Relaxed crystal structures

RbCuCl3 (Pbcn), relaxed in r2SCAN:
{"group": "Pbcn", "cell": {"a": 7.035, "b": 11.846, "c": 6.22}, "sites": [["Rb", "4c", 0, 0.6622, 0.25], ["Cu", "4a", 0, 0, 0], ["Cl", "4c", 0, 0.1481, 0.25], ["Cl", "8d", 0.242, 0.9148, 0.1851]]}

CsCuCl3 (Pbcn), relaxed in r2SCAN:
{"group": "Pbcn", "cell": {"a": 7.312, "b": 12.315, "c": 6.216}, "sites": [["Cs", "4c", 0, 0.664, 0.25], ["Cu", "4a", 0, 0, 0], ["Cl", "4c", 0, 0.144, 0.25], ["Cl", "8d", 0.2323, 0.9187, 0.1903]]}

Tl3CuBr5 (C2/c), relaxed in r2SCAN:
{"group": "C2/c", "cell": {"a": 16.201, "b": 9.168, "c": 7.763, "beta": 91.88}, "sites": [["Tl", "4e", 0, 0.5609, 0.25], ["Tl", "8f", 0.2174, 0.1785, 0.2683], ["Cu", "4a", 0, 0, 0], ["Br", "4e", 0, 0.1769, 0.25], ["Br", "8f", 0.1085, 0.8712, 0.1478], ["Br", "8f", 0.3384, 0.0516, -0.0115]]}

Li7Cu2Cl11 (P-1), relaxed in r2SCAN:
{"group": "P-1", "cell": {"a": 3.762, "b": 9.248, "c": 11.772, "alpha": 73.78, "beta": 84.21, "gamma": 93.79}, "sites": [["Cu", "2i", 0.1343, 0.9654, 0.1431], ["Li", "2i", 0.5104, 0.8698, 0.4079], ["Li", "2i", 0.114, 0.2545, 0.3286], ["Li", "2i", 0.7409, 0.5819, 0.0609], ["Li", "1g", 0, 0.5, 0.5], ["Cl", "2i", 0.7658, 0.8481, 0.0395], ["Cl", "2i", 0.5414, 0.0898, 0.2217], ["Cl", "2i", 0.0335, 0.7638, 0.3052], ["Cl", "2i", 0.1921, 0.4461, 0.1358], ["Cl", "2i", 0.5814, 0.3568, 0.4209], ["Cl", "1b", 0, 0, 0.5]]}

CsCuCl5 (C2/c), relaxed in PBE:
{"group": "C2/c", "cell": {"a": 15.422, "b": 13.053, "c": 6.567, "beta": 134.89}, "sites": [["Cs", "4d", 0.25, 0.25, 0.5], ["Cu", "4a", 0, 0, 0], ["Cl", "4e", 0, 0.1256, 0.25], ["Cl", "8f", 0.1601, 0.9192, 0.4242], ["Cl", "8f", 0.0894, 0.5867, 0.3408]]}

NaTl2CuCl5 (C2/c), relaxed in r2SCAN:
{"group": "C2/c", "cell": {"a": 14.754, "b": 9.006, "c": 7.262, "beta": 92.65}, "sites": [["Na", "4e", 0, 0.5589, 0.25], ["Tl", "8f", 0.227, 0.1569, 0.2561], ["Cu", "4a", 0, 0, 0], ["Cl", "4e", 0, 0.1613, 0.25], ["Cl", "8f", 0.1079, 0.8642, 0.1499], ["Cl", "8f", 0.3632, 0.0536, -0.0229]]}

CsCuCl3 (C2/c), relaxed in r2SCAN:
{"group": "C2/c", "cell": {"a": 12.594, "b": 7.183, "c": 12.294, "beta": 92.93}, "sites": [["Cs", "8f", 0.6691, 0.0185, 0.1257], ["Cu", "4a", 0, 0, 0], ["Cu", "4e", 0, 0.0458, 0.25], ["Cl", "8f", 0.158, 0.0177, 0.1016], ["Cl", "8f", 0.9191, 0.2683, 0.1407], ["Cl", "8f", 0.9313, 0.8108, 0.1335]]}

CsCuCl3 (P63/mmc), relaxed in r2SCAN:
{"group": "P6_3/mmc", "cell": {"a": 7.211, "c": 5.925}, "sites": [["Cs", "2d", "1/3", "2/3", 0.75], ["Cu", "2a", 0, 0, 0], ["Cl", "6h", 0.1545, 0.309, 0.25]]}
